Relaxed crystal structures

Cs3NaCd4Te6 (F222), relaxed in r2SCAN+rVV10:
{"group": "F222", "cell": {"a": 6.715, "b": 20.231, "c": 15.644}, "sites": [["Na", "4a", 0, 0, 0], ["Cd", "8f", 0, 0.1657, 0], ["Cd", "8f", 0, 0.3438, 0], ["Te", "8h", 0.25, 0.25, 0.1054], ["Te", "16k", 0.2448, 0.0922, 0.8868], ["Cs", "8i", 0.25, 0.0828, 0.25], ["Cs", "4d", 0.25, 0.25, 0.75]]}

Cs3NaCd4Te6 (C2), relaxed in r2SCAN+rVV10:
{"group": "C2", "cell": {"a": 6.679, "b": 19.782, "c": 8.49, "beta": 113.11}, "sites": [["Na", "2a", 0, 0, 0], ["Cd", "2a", 0, 0.1624, 0], ["Cd", "2a", 0, 0.8258, 0], ["Cd", "2a", 0, 0.3317, 0], ["Cd", "2a", 0, 0.515, 0], ["Te", "4c", 0.3528, 0.25, 0.2168], ["Te", "4c", 0.1385, 0.0867, 0.7739], ["Te", "4c", 0.3678, 0.9146, 0.2151], ["Cs", "2b", 0, 0.5844, 0.5], ["Cs", "2b", 0, 0.917, 0.5], ["Cs", "2b", 0, 0.2506, 0.5]]}

LiCd8Be6AlTe16 (P-4), relaxed in r2SCAN+rVV10:
{"group": "P-4", "cell": {"a": 8.744, "c": 12.02}, "sites": [["Al", "1a", 0, 0, 0], ["Li", "1c", 0.5, 0.5, 0], ["Be", "4h", 0.2434, 0.2527, 0.2581], ["Be", "2g", 0, 0.5, 0.5011], ["Cd", "1b", 0, 0, 0.5], ["Cd", "1d", 0.5, 0.5, 0.5], ["Cd", "2g", 0, 0.5, 0.0134], ["Cd", "4h", 0.2509, 0.738, 0.2553], ["Te", "4h", 0.2389, 0.0208, 0.1331], ["Te", "4h", 0.7331, 0.5326, 0.1347], ["Te", "4h", 0.7272, 0.0216, 0.6199], ["Te", "4h", 0.2253, 0.5263, 0.6233]]}
